Relaxed structures: Pnma BaCl2(001) on P3221 SiO2(10-10)

2 cells of BaCl2(001) on 3 of SiO2(10-10), with [010] along [1-210]; the film is strained by +3.5% and +3.2% in the plane and −2.8% along its normal. The learned potential PET-MAD placed the film on the substrate, for up to three pairs of terminations. DFT then relaxed up to 6 Å on each side of the interface, with the rest of the substrate held and the rest of the film rigid, and the same atoms of each slab alone.

The interface (16 Ba, 32 Cl, 90 O and 45 Si atoms), relaxed in r2SCAN+rVV10:
183
Lattice="4.874 0 0 0 16.1483 0 0 0 53.76" pbc="T T F"
O 4.473 4.505 6.89
O 4.473 9.888 6.89
O 4.473 15.271 6.89
Si 4.843 3.753 8.141
Si 4.843 9.136 8.141
Si 4.843 14.519 8.141
O 4.135 2.419 8.684
O 4.135 7.802 8.684
O 4.135 13.184 8.684
O 1.075 4.196 9.237
O 1.075 9.578 9.237
O 1.075 14.961 9.237
O 2.128 1.178 9.828
O 2.128 6.56 9.828
O 2.128 11.943 9.828
Si 3.595 1.794 10.073
Si 3.595 7.177 10.073
Si 3.595 12.559 10.073
Si 1.16 5.38 10.349
Si 1.16 10.763 10.349
Si 1.16 16.146 10.349
O 4.555 0.599 10.58
O 4.555 5.982 10.58
O 4.555 11.364 10.58
O 3.562 2.972 11.176
O 3.562 8.355 11.176
O 3.562 13.738 11.176
O 1.696 4.76 11.732
O 1.696 10.143 11.732
O 1.696 15.526 11.732
Si 2.619 3.579 12.336
Si 2.619 8.961 12.336
Si 2.619 14.344 12.336
O 1.676 2.396 12.9
O 1.676 7.778 12.9
O 1.676 13.161 12.9
O 3.544 4.193 13.501
O 3.544 9.575 13.501
O 3.544 14.958 13.501
O 4.529 1.19 14.069
O 4.529 6.573 14.069
O 4.529 11.956 14.069
Si 1.132 1.794 14.295
Si 1.132 7.177 14.295
Si 1.132 12.56 14.295
Si 3.569 0 14.595
Si 3.569 5.383 14.595
Si 3.569 10.765 14.595
O 2.092 0.604 14.821
O 2.092 5.987 14.821
O 2.092 11.37 14.821
O 1.107 2.984 15.389
O 1.107 8.367 15.389
O 1.107 13.75 15.389
O 4.112 4.779 15.987
O 4.112 10.161 15.987
O 4.112 15.544 15.987
Si 0.173 3.588 16.555
Si 0.173 8.971 16.555
Si 0.173 14.354 16.555
O 4.112 2.398 17.124
O 4.112 7.781 17.124
O 4.112 13.164 17.124
O 1.107 4.193 17.722
O 1.107 9.575 17.722
O 1.107 14.958 17.722
O 2.092 1.19 18.29
O 2.092 6.573 18.29
O 2.092 11.956 18.29
Si 3.569 1.794 18.516
Si 3.569 7.177 18.516
Si 3.569 12.56 18.516
Si 1.132 0 18.816
Si 1.132 5.383 18.816
Si 1.132 10.765 18.816
O 4.529 0.604 19.042
O 4.529 5.987 19.042
O 4.529 11.37 19.042
O 3.544 2.984 19.61
O 3.544 8.367 19.61
O 3.544 13.75 19.61
O 1.675 4.779 20.208
O 1.675 10.161 20.208
O 1.675 15.544 20.208
Si 2.61 3.588 20.776
Si 2.61 8.971 20.776
Si 2.61 14.354 20.776
O 1.675 2.398 21.345
O 1.675 7.781 21.345
O 1.675 13.164 21.345
O 3.544 4.193 21.943
O 3.544 9.575 21.943
O 3.544 14.958 21.943
O 4.529 1.19 22.511
O 4.529 6.573 22.511
O 4.529 11.956 22.511
Si 1.132 1.794 22.737
Si 1.132 7.177 22.737
Si 1.132 12.56 22.737
Si 3.56 5.39 23.021
Si 3.56 10.784 23
Si 3.595 16.109 23.084
O 2.077 11.347 23.235
O 2.123 0.62 23.28
O 2.084 5.987 23.263
O 1.105 8.378 23.785
O 1.075 2.982 23.877
O 1.155 13.704 23.881
O 4.077 4.804 24.422
O 4.186 10.273 24.373
O 4.107 15.363 24.449
Si 0.272 9.128 24.927
Si 0.12 3.618 25.029
Si 0.37 14.384 25.124
O 4.081 2.446 25.63
O 4.115 8.074 25.601
O 1.431 9.772 25.826
O 1.361 15.352 25.969
O 0.902 4.4 26.247
O 4.818 13.204 26.164
O 1.862 6.792 26.469
Si 3.247 7.553 26.849
O 3.67 11.041 26.894
O 2.097 1.495 27.046
Si 0.81 5.746 27.106
Si 2.289 10.255 27.095
Si 1.168 0.207 27.212
Si 3.651 1.996 27.151
O 4.512 0.621 27.431
Si 4.722 12.169 27.449
O 4.242 6.408 27.466
O 2.788 8.822 27.772
O 1.28 11.322 27.815
O 3.859 3.135 28.21
O 4.339 12.796 28.84
Cl 1.735 15.359 28.94
Cl 1.41 5.462 29.094
Ba 2.297 12.441 30.253
Ba 3.699 3.907 30.457
Cl 2.441 9.26 30.927
Cl 3.729 0.917 31.078
Cl 1.189 3.527 32.211
Cl 0.002 11.732 32.159
Ba 0.021 8.765 32.693
Ba 1.264 0.529 32.764
Cl 3.465 6.043 32.987
Cl 2.647 14.041 33.139
Cl 3.106 2.313 34.71
Cl 2.846 10.351 34.661
Ba 0.529 4.529 35.111
Ba 0.529 12.603 35.111
Cl 0.525 7.676 35.546
Cl 0.525 15.75 35.546
Cl 2.965 5.44 36.783
Cl 2.965 13.514 36.783
Ba 2.963 0.515 37.214
Ba 2.963 8.589 37.214
Cl 0.527 2.763 37.723
Cl 0.527 10.837 37.723
Cl 0.527 6.802 39.184
Cl 0.527 14.876 39.184
Ba 2.961 4.555 39.695
Ba 2.961 12.629 39.695
Cl 2.965 1.407 40.124
Cl 2.965 9.481 40.124
Cl 0.524 3.642 41.361
Cl 0.524 11.716 41.361
Ba 0.528 0.495 41.795
Ba 0.528 8.57 41.795
Cl 2.963 6.36 42.305
Cl 2.963 14.434 42.305
Cl 2.956 2.294 43.72
Cl 2.956 10.368 43.72
Ba 0.514 4.475 44.419
Ba 0.514 12.549 44.419
Cl 0.519 7.564 44.659
Cl 0.519 15.638 44.659
Ba 2.954 0.506 46.164
Cl 2.955 5.441 46.161
Ba 2.954 8.58 46.164
Cl 2.955 13.515 46.161
Cl 0.52 2.276 46.839
Cl 0.52 10.35 46.839

The strained slab of Pnma BaCl2(001) alone (16 Ba and 32 Cl atoms), relaxed in r2SCAN+rVV10:
48
Lattice="4.874 0 0 0 16.1483 0 0 0 30.24" pbc="T T F"
Cl 0.529 6.305 6.736
Cl 0.529 14.379 6.736
Cl 2.967 1.395 7.413
Ba 2.965 4.535 7.409
Cl 2.967 9.469 7.413
Ba 2.965 12.609 7.409
Cl 0.53 3.518 8.914
Cl 0.53 11.592 8.914
Ba 0.528 0.429 9.152
Ba 0.528 8.504 9.152
Cl 2.965 6.317 9.857
Cl 2.965 14.391 9.857
Cl 2.968 2.31 11.264
Cl 2.968 10.384 11.264
Ba 0.533 4.525 11.776
Ba 0.533 12.599 11.776
Cl 0.53 7.671 12.211
Cl 0.53 15.745 12.211
Cl 2.97 5.436 13.449
Cl 2.97 13.51 13.449
Ba 2.968 0.511 13.879
Ba 2.968 8.585 13.879
Cl 0.532 2.758 14.389
Cl 0.532 10.832 14.389
Cl 0.532 6.798 15.849
Cl 0.532 14.872 15.849
Ba 2.966 4.551 16.36
Ba 2.966 12.625 16.36
Cl 2.97 1.403 16.789
Cl 2.97 9.477 16.789
Cl 0.529 3.638 18.026
Cl 0.529 11.712 18.026
Ba 0.532 0.491 18.46
Ba 0.532 8.565 18.46
Cl 2.968 6.356 18.97
Cl 2.968 14.43 18.97
Cl 2.961 2.29 20.385
Cl 2.961 10.364 20.385
Ba 0.519 4.471 21.084
Ba 0.519 12.545 21.084
Cl 0.524 7.56 21.325
Cl 0.524 15.634 21.325
Ba 2.959 0.501 22.829
Cl 2.959 5.437 22.827
Ba 2.959 8.576 22.829
Cl 2.959 13.511 22.827
Cl 0.525 2.272 23.504
Cl 0.525 10.346 23.504

The interface (16 Ba, 32 Cl, 90 O and 45 Si atoms), relaxed in r2SCAN+rVV10:
183
Lattice="4.874 0 0 0 16.1483 0 0 0 51.84" pbc="T T F"
O 0.984 3.945 6.537
O 0.984 9.328 6.537
O 0.984 14.711 6.537
O 2.753 0.761 6.776
O 2.753 6.143 6.776
O 2.753 11.526 6.776
Si 1.468 5.165 7.327
Si 1.468 10.547 7.327
Si 1.468 15.93 7.327
Si 3.839 1.584 7.544
Si 3.839 6.967 7.544
Si 3.839 12.349 7.544
O 0.406 1.032 7.633
O 0.406 6.415 7.633
O 0.406 11.797 7.633
O 3.558 2.802 8.489
O 3.558 8.185 8.489
O 3.558 13.568 8.489
O 1.97 4.863 8.891
O 1.97 10.246 8.891
O 1.97 15.629 8.891
Si 2.636 3.586 9.586
Si 2.636 8.969 9.586
Si 2.636 14.352 9.586
O 1.626 2.469 10.161
O 1.626 7.852 10.161
O 1.626 13.235 10.161
O 3.572 4.16 10.772
O 3.572 9.543 10.772
O 3.572 14.926 10.772
O 4.532 1.18 11.296
O 4.532 6.563 11.296
O 4.532 11.946 11.296
Si 1.129 1.802 11.54
Si 1.129 7.185 11.54
Si 1.129 12.568 11.54
Si 3.569 0 11.841
Si 3.569 5.383 11.841
Si 3.569 10.765 11.841
O 2.092 0.604 12.067
O 2.092 5.987 12.067
O 2.092 11.37 12.067
O 1.107 2.984 12.636
O 1.107 8.367 12.636
O 1.107 13.75 12.636
O 4.112 4.779 13.233
O 4.112 10.161 13.233
O 4.112 15.544 13.233
Si 0.173 3.588 13.802
Si 0.173 8.971 13.802
Si 0.173 14.354 13.802
O 4.112 2.398 14.37
O 4.112 7.781 14.37
O 4.112 13.164 14.37
O 1.107 4.193 14.968
O 1.107 9.575 14.968
O 1.107 14.958 14.968
O 2.092 1.19 15.536
O 2.092 6.573 15.536
O 2.092 11.956 15.536
Si 3.569 1.794 15.762
Si 3.569 7.177 15.762
Si 3.569 12.56 15.762
Si 1.132 0 16.062
Si 1.132 5.383 16.062
Si 1.132 10.765 16.062
O 4.529 0.604 16.288
O 4.529 5.987 16.288
O 4.529 11.37 16.288
O 3.544 2.984 16.857
O 3.544 8.367 16.857
O 3.544 13.75 16.857
O 1.675 4.779 17.454
O 1.675 10.161 17.454
O 1.675 15.544 17.454
Si 2.61 3.588 18.023
Si 2.61 8.971 18.023
Si 2.61 14.354 18.023
O 1.675 2.398 18.591
O 1.675 7.781 18.591
O 1.675 13.164 18.591
O 3.544 4.193 19.189
O 3.544 9.575 19.189
O 3.544 14.958 19.189
O 4.529 1.19 19.757
O 4.529 6.573 19.757
O 4.529 11.956 19.757
Si 1.132 1.794 19.983
Si 1.132 7.177 19.983
Si 1.132 12.56 19.983
Si 3.569 0 20.283
Si 3.569 5.383 20.283
Si 3.569 10.765 20.283
O 2.092 0.604 20.509
O 2.092 5.987 20.509
O 2.092 11.37 20.509
O 1.107 2.984 21.078
O 1.107 8.367 21.078
O 1.107 13.75 21.078
O 4.106 4.768 21.67
O 4.095 10.176 21.678
O 4.093 15.502 21.675
Si 0.15 8.969 22.213
Si 0.226 3.635 22.265
Si 0.229 14.388 22.279
O 4.072 7.802 22.781
O 4.232 2.451 22.944
O 4.268 13.115 22.898
O 1.236 4.356 23.297
O 1.081 9.596 23.359
O 1.142 15.078 23.415
O 2.022 11.964 23.749
O 2.276 1.206 24.225
O 2.15 6.725 24.183
Si 3.488 12.533 24.165
Si 3.663 7.261 24.25
Si 3.732 1.892 24.384
Si 1.123 10.799 24.423
Si 1.215 5.437 24.503
Si 1.256 0.015 24.643
O 4.597 6.025 24.66
O 4.338 11.12 24.727
O 4.707 0.718 24.905
O 3.861 8.499 25.291
O 3.399 13.61 25.317
O 3.761 3.163 25.388
O 1.881 10.175 25.694
O 1.678 4.697 25.844
Si 3.458 9.896 25.974
O 1.69 15.385 25.986
O 1.126 12.701 26.403
Si 2.154 13.873 26.375
Si 2.869 3.867 26.569
O 3.901 10.327 27.376
Cl 3.982 5.379 27.527
O 2.476 2.863 27.693
Cl 3.168 13.875 28.206
Ba 1.056 11.21 28.682
Ba 0.345 2.846 29.082
Cl 1.1 8.018 29.222
Cl 0.566 16.02 29.357
Cl 3.416 10.552 30.598
Cl 2.826 2.236 30.797
Ba 3.519 7.509 31.052
Ba 3.013 15.374 31.117
Cl 0.483 4.952 31.472
Cl 0.812 13.083 31.482
Cl 0.726 9.148 33.033
Cl 0.557 1.057 33.087
Ba 3.1 3.32 33.55
Ba 3.1 11.394 33.55
Cl 3.096 6.466 33.984
Cl 3.096 14.54 33.984
Cl 0.663 4.231 35.222
Cl 0.663 12.305 35.222
Ba 0.66 7.38 35.653
Ba 0.66 15.454 35.653
Cl 3.098 1.553 36.162
Cl 3.098 9.627 36.162
Cl 3.099 5.593 37.623
Cl 3.099 13.667 37.623
Ba 0.659 3.346 38.133
Ba 0.659 11.42 38.133
Cl 0.662 0.198 38.562
Cl 0.662 8.272 38.562
Cl 3.096 2.433 39.8
Cl 3.096 10.507 39.8
Ba 3.099 7.36 40.233
Ba 3.099 15.434 40.233
Cl 0.661 5.151 40.744
Cl 0.661 13.225 40.744
Cl 0.653 1.085 42.158
Cl 0.653 9.159 42.158
Ba 3.085 3.266 42.858
Ba 3.085 11.34 42.858
Cl 3.091 6.355 43.098
Cl 3.091 14.429 43.098
Cl 0.652 4.232 44.6
Ba 0.651 7.371 44.603
Cl 0.652 12.306 44.6
Ba 0.651 15.445 44.603
Cl 3.092 1.067 45.277
Cl 3.092 9.141 45.277
